Relaxed surfaces of SnZnRhLi (F-43m)

Miller indices refer to the conventional cell with roughly a = 6.1 Å. A slab's termination, or an adsorbate's site, needn't be the most stable one. Unless it was free, the lattice is the bulk crystal's, which may come from another functional.

A (111) slab (2 Li, 2 Rh, 2 Sn and 2 Zn atoms), relaxed in RPBE with the first 4 atoms held:
8
Lattice="4.4927 0 0 -2.2464 3.8908 0 0 0 20.7595" pbc="T T F"
Zn 0 2.594 6.085
Rh 2.246 1.297 6.953
Sn 0 0 7.754
Li 0 2.594 8.671
Zn 2.246 1.297 9.608
Rh 0 0 10.55
Sn 0 2.594 11.419
Li 2.246 1.297 12.325

A (111) slab (2 Li, 2 Rh, 2 Sn and 2 Zn atoms), relaxed in RPBE with the first 4 atoms held:
8
Lattice="4.4927 0 0 -2.2464 3.8908 0 0 0 20.7595" pbc="T T F"
Li 2.246 1.297 5.951
Sn 0 2.594 6.856
Rh 0 0 7.754
Zn 2.246 1.297 8.671
Li 0 2.594 9.576
Sn 0 0 10.577
Rh 2.246 1.297 11.32
Zn 0 2.594 12.187

A (111) slab with H added as an adsorbate (1 H, 6 Li, 6 Rh, 6 Sn and 6 Zn atoms), relaxed in RPBE with the first 12 atoms held:
25
Lattice="0 7.7817 0 -6.7391 3.8908 0 0 0 20.7595" pbc="T T F"
Li -2.246 1.297 5.951
Li -4.493 5.188 5.951
Li 0 5.188 5.951
Sn -4.493 2.594 6.856
Sn 0 2.594 6.856
Sn -2.246 6.485 6.856
Rh 0 0 7.754
Rh -2.246 3.891 7.754
Rh -4.493 7.782 7.754
Zn -2.246 1.297 8.671
Zn -4.493 5.188 8.671
Zn 0 5.188 8.671
Li -4.49 2.595 9.592
Li -0.035 2.614 9.591
Li -2.246 6.481 9.592
Sn -6.735 3.904 10.558
Sn -2.267 3.903 10.585
Sn -4.502 7.771 10.558
Rh -2.255 1.314 11.29
Rh -0.019 5.187 11.29
Rh -4.486 5.184 11.498
Zn -6.72 6.474 12.26
Zn -2.257 6.506 12.273
Zn -4.517 10.374 12.273
H -5.223 5.609 12.977

A (111) slab with H added as an adsorbate (1 H, 6 Li, 6 Rh, 6 Sn and 6 Zn atoms), relaxed in RPBE with the first 12 atoms held:
25
Lattice="0 7.7817 0 -6.7391 3.8908 0 0 0 20.7595" pbc="T T F"
Zn -4.493 2.594 6.085
Zn 0 2.594 6.085
Zn -2.246 6.485 6.085
Rh -2.246 1.297 6.953
Rh -4.493 5.188 6.953
Rh 0 5.188 6.953
Sn 0 0 7.754
Sn -2.246 3.891 7.754
Sn -4.493 7.782 7.754
Li -4.493 2.594 8.671
Li 0 2.594 8.671
Li -2.246 6.485 8.671
Zn -2.203 1.273 9.632
Zn -4.536 5.164 9.632
Zn 0 5.241 9.635
Rh -2.248 3.892 10.458
Rh -4.491 7.783 10.458
Rh 0 0.008 10.814
Sn -4.375 2.526 11.478
Sn 0 2.741 11.479
Sn -2.364 6.417 11.478
H 0 0.025 12.426
Li -2.101 1.217 12.406
Li -4.639 5.108 12.406
Li 0 5.363 12.417

A (110) slab (4 Li, 4 Rh, 4 Sn and 4 Zn atoms), relaxed in RPBE:
16
Lattice="4.4927 0 0 0 6.3537 0 0 0 21.0791" pbc="T T F"
Sn 0 0.134 6.951
Li 2.246 4.757 7.074
Zn 0 3.043 7.242
Rh 2.246 1.572 7.401
Rh 0 4.826 9.273
Li 0 1.537 9.385
Sn 2.246 3.208 9.483
Zn 2.246 6.34 9.452
Sn 0 0.031 11.596
Zn 0 3.163 11.627
Li 2.246 4.713 11.694
Rh 2.246 1.649 11.806
Rh 0 4.749 13.678
Zn 2.246 6.22 13.837
Li 0 1.58 14.005
Sn 2.246 3.31 14.128

A (110) slab with H added as an adsorbate (1 H, 8 Li, 8 Rh, 8 Sn and 8 Zn atoms), relaxed in RPBE with the first 16 atoms held:
33
Lattice="4.4927 6.3537 0 -4.4927 6.3537 0 0 0 21.0791" pbc="T T F"
Sn 0 0.134 5.701
Sn 0 6.487 5.701
Li -2.246 4.757 5.824
Li 2.246 4.757 5.824
Zn 0 3.043 5.992
Zn 0 9.396 5.992
Rh -2.246 7.925 6.151
Rh 2.246 7.925 6.151
Rh 0 4.826 8.023
Rh 0 11.18 8.023
Li 0 1.537 8.135
Li 0 7.89 8.135
Sn -2.246 3.208 8.233
Sn 2.246 3.208 8.233
Zn -2.246 6.34 8.202
Zn 2.246 6.34 8.202
Sn 4.471 6.366 10.335
Zn 0.003 3.111 10.398
Li 2.233 4.711 10.436
Sn 0 6.366 10.355
Li -2.245 4.724 10.454
Rh -2.246 7.923 10.457
Rh 2.229 7.979 10.539
Zn -0.017 9.512 10.479
Rh -0.021 4.711 12.417
Rh -0.037 11.228 12.538
Zn -2.214 6.232 12.636
Zn 2.181 6.208 12.587
Sn 2.258 3.258 12.805
Li -0.012 7.888 12.821
Li -0.001 1.474 12.854
Sn -2.269 3.277 12.86
H -3.84 6.043 13.608
